Relaxed crystal structures

Ca2Ir2Al (C2/c), relaxed in r2SCAN:
{"group": "C2/c", "cell": {"a": 9.936, "b": 5.735, "c": 7.456, "beta": 101.67}, "sites": [["Ca", "8f", 0.1465, 0.1352, 0.1425], ["Ir", "8f", 0.1372, 0.3541, 0.5094], ["Al", "4e", 0, 0.5801, 0.25]]}

Ca2IrSn2 (C2/m), relaxed in r2SCAN:
{"group": "C2/m", "cell": {"a": 11.126, "b": 4.584, "c": 11.13, "beta": 116.36}, "sites": [["Ca", "4i", 0.0042, 0, 0.1688], ["Ca", "4i", 0.1867, 0, 0.6175], ["Ir", "4i", 0.282, 0, 0.1629], ["Sn", "4i", 0.3327, 0, 0.9431], ["Sn", "4i", 0.4809, 0, 0.6217]]}

CaIrCu (Imma), relaxed in r2SCAN:
{"group": "Imma", "cell": {"a": 5.199, "b": 5.259, "c": 7.477}, "sites": [["Ca", "4e", 0, 0.25, 0.63], ["Ir", "4a", 0, 0, 0], ["Cu", "4c", 0.25, 0.25, 0.25]]}

Ca2Ir2Cu (C2/c), relaxed in r2SCAN:
{"group": "C2/c", "cell": {"a": 8.748, "b": 5.579, "c": 8.362, "beta": 101.35}, "sites": [["Ca", "8f", 0.1536, 0.1309, 0.1555], ["Ir", "8f", 0.1294, 0.3693, 0.5058], ["Cu", "4e", 0, 0.5992, 0.25]]}

CaIrSn (Pnma), relaxed in r2SCAN:
{"group": "Pnma", "cell": {"a": 7.297, "b": 4.501, "c": 7.942}, "sites": [["Ca", "4c", 0.0204, 0.25, 0.1802], ["Ir", "4c", 0.2876, 0.25, 0.8896], ["Sn", "4c", 0.1601, 0.25, 0.5727]]}

CaNiIrSi2 (I-4m2), relaxed in r2SCAN:
{"group": "I-4m2", "cell": {"a": 3.974, "c": 10.059}, "sites": [["Ca", "2a", 0, 0, 0], ["Ni", "2c", 0, 0.5, 0.25], ["Ir", "2d", 0, 0.5, 0.75], ["Si", "4e", 0, 0, 0.3754]]}

CaNiIr (Imma), relaxed in r2SCAN:
{"group": "Imma", "cell": {"a": 5.135, "b": 5.192, "c": 7.352}, "sites": [["Ca", "4e", 0, 0.25, 0.6264], ["Ir", "4a", 0, 0, 0], ["Ni", "4c", 0.25, 0.25, 0.25]]}

CaIrZn3 (Cmcm), relaxed in r2SCAN:
{"group": "Cmcm", "cell": {"a": 4.432, "b": 10.309, "c": 7.617}, "sites": [["Ca", "4c", 0, 0.4478, 0.25], ["Ir", "4c", 0, 0.1563, 0.25], ["Zn", "4a", 0, 0, 0], ["Zn", "8f", 0, 0.2656, 0.5809]]}
